Relaxed structures from a DFT study of Be on Hf's site at the I2 stacking fault on (0001) in Hf (P63/mmc)

They can include metastable forms and reference structures, such as a clean host or a free molecule. Learned potentials proposed many of the starting structures, and made any amorphous part.

A guest at one site (BeHf119), relaxed in r2SCAN:
120
Lattice="9.5955 -5.54 0 0 11.08 0 -1.5993 -0.9233 25.3368" pbc="T T T"
Hf 6.4 -3.694 2.48
Hf 1.597 -0.921 2.49
Hf 4.798 -0.918 2.488
Hf 7.993 -0.926 2.487
Hf 0.001 1.844 2.49
Hf 3.197 1.846 2.479
Hf 6.402 1.845 2.487
Hf 1.603 4.614 2.488
Hf 4.799 4.622 2.487
Hf 7.999 4.618 2.49
Hf 0.001 7.39 2.48
Hf 3.194 7.386 2.487
Hf 4.795 -2.769 4.998
Hf 8.004 -2.773 5.014
Hf 3.191 -0.005 5.015
Hf 6.397 -0.001 5.018
Hf 1.591 2.766 5.015
Hf 4.799 2.771 4.997
Hf 7.995 2.779 5.013
Hf -0.001 5.538 4.998
Hf 3.198 5.54 5.018
Hf 6.404 5.534 5.013
Hf 1.6 8.318 5.014
Hf -0.001 0 5.06
Hf 6.371 -3.678 7.514
Hf 4.783 -0.922 7.546
Hf 8.004 -0.937 7.546
Hf 3.227 1.863 7.514
Hf 6.406 1.861 7.546
Hf 1.593 4.603 7.546
Hf 4.815 4.618 7.546
Hf 0 7.356 7.514
Hf 3.19 7.4 7.546
Hf 1.552 -0.896 7.574
Hf 0 1.792 7.574
Hf 8.043 4.644 7.574
Hf 4.799 -2.772 10.08
Hf 8.009 -2.804 10.066
Be 0.001 0 10.105
Hf 3.158 0.003 10.067
Hf 6.396 0 10.075
Hf 1.582 2.733 10.067
Hf 4.794 2.768 10.08
Hf 8.02 2.802 10.066
Hf -0.001 5.542 10.08
Hf 3.198 5.539 10.075
Hf 6.436 5.544 10.066
Hf 1.576 8.338 10.066
Hf 8.022 -4.631 12.589
Hf 6.423 -1.854 12.622
Hf 1.577 0.91 12.59
Hf 4.778 0.906 12.622
Hf 7.992 0.95 12.622
Hf 3.174 3.685 12.622
Hf 4.819 6.446 12.622
Hf 1.606 6.489 12.622
Hf 0.001 9.263 12.589
Hf 3.233 -1.865 12.655
Hf 0.001 3.732 12.655
Hf 6.365 3.675 12.655
Hf 6.417 -3.706 15.148
Hf 1.591 -0.919 15.147
Hf 0 1.838 15.147
Hf 3.177 1.834 15.149
Hf 8.003 4.62 15.146
Hf -0.001 7.41 15.148
Hf 4.806 -0.928 15.177
Hf 7.995 -0.914 15.177
Hf 6.388 1.84 15.176
Hf 1.599 4.626 15.177
Hf 4.788 4.612 15.176
Hf 3.206 7.381 15.177
Hf 8 -4.617 17.702
Hf 3.196 -1.843 17.712
Hf 6.397 -1.849 17.707
Hf 1.598 0.922 17.701
Hf 4.798 0.925 17.707
Hf 7.999 0.925 17.706
Hf 0.002 3.689 17.712
Hf 3.2 3.692 17.707
Hf 6.402 3.696 17.712
Hf 1.598 6.464 17.707
Hf 4.801 6.465 17.706
Hf 0.001 9.237 17.702
Hf 6.397 -3.694 20.228
Hf 1.598 -0.923 20.231
Hf 4.797 -0.924 20.231
Hf 7.996 -0.925 20.229
Hf 0 1.846 20.231
Hf 3.196 1.845 20.226
Hf 6.396 1.846 20.23
Hf 1.598 4.617 20.231
Hf 4.797 4.616 20.23
Hf 7.995 4.616 20.23
Hf -0.001 7.387 20.228
Hf 3.197 7.387 20.229
Hf 7.996 -4.617 22.764
Hf 3.199 -1.847 22.766
Hf 6.398 -1.846 22.765
Hf 1.601 0.924 22.761
Hf 4.798 0.924 22.764
Hf 7.997 0.923 22.762
Hf 0 3.694 22.766
Hf 3.199 3.694 22.764
Hf 6.398 3.694 22.767
Hf 1.6 6.464 22.765
Hf 4.797 6.464 22.762
Hf 0 9.234 22.764
Hf 6.396 -3.694 25.289
Hf 1.598 -0.924 25.29
Hf 4.798 -0.924 25.292
Hf 7.995 -0.924 25.289
Hf -0.001 1.846 25.29
Hf 3.198 1.846 25.288
Hf 6.396 1.847 25.289
Hf 1.599 4.617 25.292
Hf 4.797 4.616 25.289
Hf 7.996 4.616 25.295
Hf -0.001 7.386 25.289
Hf 3.198 7.386 25.289

A guest at one site (BeHf119), relaxed in r2SCAN:
120
Lattice="9.5955 -5.54 0 0 11.08 0 -1.5993 -0.9233 25.3368" pbc="T T T"
Hf 6.399 -3.692 2.497
Hf 1.613 -0.914 2.495
Hf 4.786 -0.914 2.495
Hf 8 -0.924 2.484
Hf 3.199 1.847 2.545
Hf 0.015 1.854 2.495
Hf 6.386 1.854 2.495
Hf 1.602 4.602 2.495
Hf 4.798 4.603 2.495
Hf 7.996 4.616 2.483
Hf 0.002 7.388 2.497
Hf 3.2 7.39 2.484
Hf 8.015 -2.781 5.006
Hf 4.797 -2.749 5.005
Hf -0.027 -0.016 4.989
Hf 6.422 -0.016 4.989
Hf 7.976 2.759 5.005
Hf 0.018 5.529 5.005
Hf 6.377 5.528 5.005
Hf 3.198 5.57 4.989
Hf 1.599 8.332 5.006
Hf 3.197 0.049 5.061
Hf 1.641 2.744 5.061
Hf 4.754 2.745 5.061
Hf 6.398 -3.692 7.529
Hf 1.58 -0.868 7.523
Hf 4.819 -0.869 7.523
Hf 8.028 -0.941 7.534
Hf 0.039 1.802 7.523
Hf 6.36 1.802 7.523
Hf 1.657 4.608 7.523
Hf 4.74 4.607 7.523
Hf 7.966 4.599 7.533
Hf 0.001 7.387 7.529
Hf 3.2 7.423 7.534
Be 3.197 1.846 7.568
Hf 3.198 0.036 10
Hf 1.63 2.752 10
Hf 4.766 2.752 10
Hf 8.01 -2.794 10.066
Hf 4.811 -2.746 10.066
Hf -0.038 -0.022 10.078
Hf 6.433 -0.022 10.078
Hf 7.98 2.746 10.065
Hf 0.027 5.539 10.066
Hf 6.368 5.538 10.065
Hf 3.197 5.583 10.078
Hf 1.585 8.334 10.066
Hf 7.986 -4.619 12.638
Hf 6.405 -1.853 12.639
Hf 3.198 -1.821 12.596
Hf 1.605 0.926 12.593
Hf 4.792 0.927 12.593
Hf 8.006 0.92 12.639
Hf 0.022 3.681 12.596
Hf 3.198 3.687 12.593
Hf 6.376 3.681 12.596
Hf 1.597 6.473 12.639
Hf 4.8 6.473 12.639
Hf -0.008 9.226 12.638
Hf 3.198 1.846 15.15
Hf 6.396 -3.694 15.187
Hf 1.599 -0.92 15.165
Hf 4.795 -0.92 15.164
Hf 8.005 -0.93 15.175
Hf 0.002 1.845 15.165
Hf 6.392 1.845 15.165
Hf 1.601 4.613 15.164
Hf 4.794 4.613 15.165
Hf 7.985 4.61 15.174
Hf -0.001 7.386 15.187
Hf 3.198 7.398 15.175
Hf 8 -4.617 17.714
Hf 3.199 -1.845 17.709
Hf 6.398 -1.844 17.713
Hf 1.602 0.925 17.706
Hf 4.797 0.925 17.707
Hf 7.995 0.923 17.714
Hf 0.002 3.693 17.709
Hf 3.2 3.692 17.707
Hf 6.397 3.694 17.708
Hf 1.602 6.462 17.713
Hf 4.797 6.462 17.714
Hf 0.002 9.236 17.714
Hf 6.396 -3.693 20.238
Hf 1.599 -0.922 20.235
Hf 4.797 -0.923 20.233
Hf 7.996 -0.925 20.238
Hf 0.001 1.845 20.235
Hf 3.197 1.846 20.234
Hf 6.395 1.846 20.235
Hf 1.6 4.616 20.233
Hf 4.796 4.615 20.235
Hf 7.994 4.616 20.236
Hf 0 7.386 20.238
Hf 3.197 7.387 20.238
Hf 7.998 -4.615 22.771
Hf 3.198 -1.846 22.77
Hf 6.397 -1.846 22.771
Hf 1.601 0.924 22.774
Hf 4.798 0.925 22.771
Hf 7.997 0.924 22.772
Hf 0.001 3.693 22.77
Hf 3.2 3.692 22.771
Hf 6.399 3.695 22.77
Hf 1.6 6.463 22.771
Hf 4.799 6.464 22.772
Hf 0.002 9.234 22.771
Hf 3.2 -3.691 25.295
Hf 6.398 -3.697 25.296
Hf 1.599 -0.92 25.301
Hf 4.795 -0.922 25.293
Hf 0.003 1.845 25.301
Hf 3.195 1.845 25.302
Hf 6.395 1.843 25.295
Hf -1.596 4.617 25.295
Hf 1.599 4.613 25.293
Hf 4.794 4.617 25.295
Hf 7.998 4.618 25.293
Hf -0.003 7.39 25.296

A guest at one site (BeHf119), relaxed in r2SCAN:
120
Lattice="9.5955 -5.54 0 0 11.08 0 -1.5993 -0.9233 25.3368" pbc="T T T"
Hf 3.197 0.051 0.007
Hf 1.643 2.744 0.007
Hf 4.753 2.744 0.006
Hf 6.398 -3.692 2.475
Hf 1.599 -0.855 2.474
Hf 4.8 -0.856 2.475
Hf 8.014 -0.932 2.474
Hf 0.059 1.812 2.474
Be 3.196 1.845 2.479
Hf 6.339 1.812 2.474
Hf 1.659 4.585 2.475
Hf 4.739 4.584 2.474
Hf 7.98 4.607 2.474
Hf 0.001 7.387 2.475
Hf 3.2 7.407 2.474
Hf 3.198 0.053 4.931
Hf 1.644 2.743 4.931
Hf 4.751 2.743 4.93
Hf 8.019 -2.783 4.978
Hf 4.796 -2.744 4.979
Hf -0.023 -0.013 4.998
Hf 6.418 -0.014 4.998
Hf 7.971 2.756 4.978
Hf 0.022 5.525 4.979
Hf 6.372 5.525 4.978
Hf 3.197 5.565 4.998
Hf 1.599 8.336 4.978
Hf 6.398 -3.693 7.504
Hf 1.611 -0.915 7.509
Hf 4.787 -0.915 7.511
Hf 7.998 -0.923 7.519
Hf 3.199 1.847 7.463
Hf 0.013 1.853 7.509
Hf 6.387 1.853 7.51
Hf 1.601 4.604 7.511
Hf 4.798 4.605 7.51
Hf 7.996 4.617 7.518
Hf 0.001 7.387 7.504
Hf 3.2 7.388 7.519
Hf 4.8 -2.772 10.061
Hf 7.993 -2.771 10.06
Hf -0.001 -0.001 10.065
Hf 3.198 0 10.056
Hf 6.399 -0.001 10.065
Hf 1.599 2.77 10.056
Hf 4.797 2.77 10.056
Hf 7.999 2.768 10.061
Hf 0 5.543 10.061
Hf 3.198 5.542 10.065
Hf 6.396 5.543 10.061
Hf 1.597 8.308 10.06
Hf 7.997 -4.616 12.632
Hf 3.199 -1.844 12.631
Hf 6.398 -1.847 12.632
Hf 1.6 0.924 12.632
Hf 4.798 0.924 12.632
Hf 7.996 0.924 12.633
Hf 0.002 3.692 12.631
Hf 3.199 3.694 12.632
Hf 6.397 3.693 12.631
Hf 1.6 6.464 12.632
Hf 4.798 6.463 12.633
Hf 0.001 9.233 12.632
Hf 6.396 -3.694 15.184
Hf 1.598 -0.924 15.183
Hf 4.797 -0.924 15.181
Hf 7.996 -0.924 15.183
Hf -0.001 1.846 15.183
Hf 3.198 1.846 15.182
Hf 6.396 1.846 15.182
Hf 1.598 4.616 15.181
Hf 4.797 4.616 15.182
Hf 7.995 4.616 15.182
Hf -0.001 7.386 15.184
Hf 3.197 7.387 15.183
Hf 7.997 -4.616 17.725
Hf 3.199 -1.846 17.725
Hf 6.398 -1.845 17.725
Hf 1.6 0.924 17.728
Hf 4.799 0.925 17.725
Hf 7.998 0.924 17.726
Hf 0 3.693 17.725
Hf 3.2 3.694 17.725
Hf 6.399 3.694 17.724
Hf 1.601 6.463 17.725
Hf 4.799 6.464 17.726
Hf 0.001 9.234 17.725
Hf 6.397 -3.696 20.249
Hf 4.795 -0.923 20.245
Hf 7.998 -0.923 20.25
Hf 6.396 1.844 20.249
Hf 1.598 4.614 20.245
Hf 4.795 4.617 20.249
Hf 7.997 4.617 20.246
Hf -0.002 7.388 20.249
Hf 3.199 7.388 20.25
Hf 1.599 -0.922 20.252
Hf 0.001 1.845 20.252
Hf 3.196 1.845 20.253
Hf 8.01 -4.61 22.783
Hf 3.187 -1.838 22.782
Hf 6.4 -1.847 22.776
Hf 1.599 0.923 22.828
Hf 4.787 0.93 22.783
Hf 7.998 0.924 22.79
Hf 0.002 3.679 22.782
Hf 3.199 3.68 22.783
Hf 6.396 3.693 22.775
Hf 1.6 6.466 22.776
Hf 4.799 6.464 22.79
Hf 0.013 9.242 22.783
Hf 3.198 -3.665 25.3
Hf 6.421 -3.708 25.3
Hf 4.817 -0.936 25.279
Hf 6.372 1.831 25.3
Hf -1.575 4.602 25.3
Hf 1.598 4.64 25.279
Hf 4.772 4.602 25.3
Hf 7.975 4.604 25.279
Hf -0.001 7.415 25.3

A guest at one site (BeHf119), relaxed in r2SCAN:
120
Lattice="9.5955 -5.54 0 0 11.08 0 -1.5993 -0.9233 25.3368" pbc="T T T"
Hf 1.556 -0.897 2.416
Hf 0.001 1.797 2.416
Hf 8.041 4.643 2.416
Hf 6.377 -3.68 2.479
Hf 7.998 -0.95 2.459
Hf 4.775 -0.91 2.459
Hf 3.221 1.86 2.479
Hf 6.422 1.862 2.459
Hf 1.6 4.59 2.459
Hf 4.823 4.631 2.459
Hf 0.001 7.363 2.479
Hf 3.176 7.402 2.459
Hf 0 0 4.928
Hf 4.794 -2.769 4.983
Hf 8.006 -2.778 4.975
Hf 3.186 -0.006 4.974
Hf 6.396 -0.001 4.969
Hf 1.588 2.762 4.974
Hf 4.799 2.771 4.983
Hf 7.996 2.782 4.974
Hf -0.001 5.537 4.983
Hf 3.197 5.539 4.969
Hf 6.407 5.534 4.974
Hf 1.598 8.322 4.975
Hf 6.4 -3.693 7.52
Hf 1.599 -0.922 7.512
Hf 4.799 -0.92 7.517
Hf 7.995 -0.924 7.517
Hf 0.001 1.846 7.512
Hf 3.198 1.846 7.519
Hf 6.4 1.846 7.517
Hf 1.602 4.616 7.517
Hf 4.799 4.62 7.517
Hf 7.998 4.618 7.512
Hf 0.001 7.389 7.52
Hf 3.197 7.386 7.517
Hf 4.798 -2.771 10.067
Hf 7.996 -2.77 10.066
Hf -0.001 -0.001 10.06
Hf 3.198 -0.001 10.066
Hf 6.396 -0.001 10.066
Hf 1.599 2.77 10.066
Hf 4.794 2.768 10.067
Hf 7.995 2.769 10.066
Hf -0.001 5.541 10.067
Hf 3.198 5.54 10.066
Hf 6.396 5.539 10.066
Hf 1.599 8.31 10.066
Hf 7.997 -4.618 12.638
Hf 3.2 -1.848 12.64
Hf 6.397 -1.846 12.639
Hf 1.599 0.923 12.636
Hf 4.797 0.923 12.639
Hf 7.996 0.923 12.637
Hf 0 3.695 12.64
Hf 3.198 3.693 12.639
Hf 6.397 3.693 12.641
Hf 1.6 6.463 12.639
Hf 4.797 6.464 12.637
Hf -0.001 9.235 12.638
Hf 6.396 -3.695 15.189
Hf 1.597 -0.924 15.189
Hf 4.797 -0.924 15.191
Hf 7.995 -0.923 15.189
Hf -0.002 1.846 15.189
Hf 3.196 1.845 15.189
Hf 6.394 1.845 15.19
Hf 1.598 4.616 15.191
Hf 4.795 4.615 15.19
Hf 7.995 4.616 15.192
Hf -0.002 7.387 15.189
Hf 3.198 7.385 15.189
Hf 7.997 -4.619 17.735
Hf 3.199 -1.844 17.732
Hf 6.396 -1.848 17.731
Hf 1.598 0.923 17.727
Hf 4.801 0.923 17.731
Hf 7.997 0.926 17.727
Hf 0.003 3.692 17.732
Hf 3.2 3.696 17.731
Hf 6.4 3.695 17.736
Hf 1.597 6.463 17.731
Hf 4.8 6.463 17.727
Hf -0.002 9.235 17.735
Hf 7.995 -0.926 20.246
Hf 3.2 1.847 20.247
Hf 3.196 7.387 20.246
Hf 6.407 -3.702 20.254
Hf 1.586 -0.929 20.255
Hf 4.797 -0.924 20.262
Hf -0.012 1.838 20.255
Hf 6.397 1.86 20.255
Hf 1.598 4.616 20.262
Hf 4.809 4.61 20.255
Hf 7.996 4.617 20.301
Hf -0.002 7.4 20.254
Hf 7.997 -4.669 22.824
Hf 6.399 -1.875 22.781
Hf 3.175 -1.832 22.782
Hf 1.621 0.936 22.76
Hf 4.824 0.939 22.781
Hf 7.998 0.9 22.759
Hf 0.001 3.666 22.782
Hf 3.225 3.708 22.781
Hf 6.444 3.72 22.825
Hf 1.576 6.479 22.781
Hf 4.778 6.476 22.759
Hf -0.045 9.26 22.824
Hf 6.397 -3.762 25.284
Be -1.597 -0.922 25.287
Hf 1.538 -0.89 25.284
Hf 4.798 -0.924 25.284
Hf 7.996 -0.942 25.283
Hf -0.001 1.777 25.284
Hf 3.214 1.856 25.283
Hf 6.457 1.882 25.284
Hf 1.599 4.617 25.284
Hf 4.858 4.651 25.284
Hf -0.059 7.421 25.284
Hf 3.182 7.395 25.283
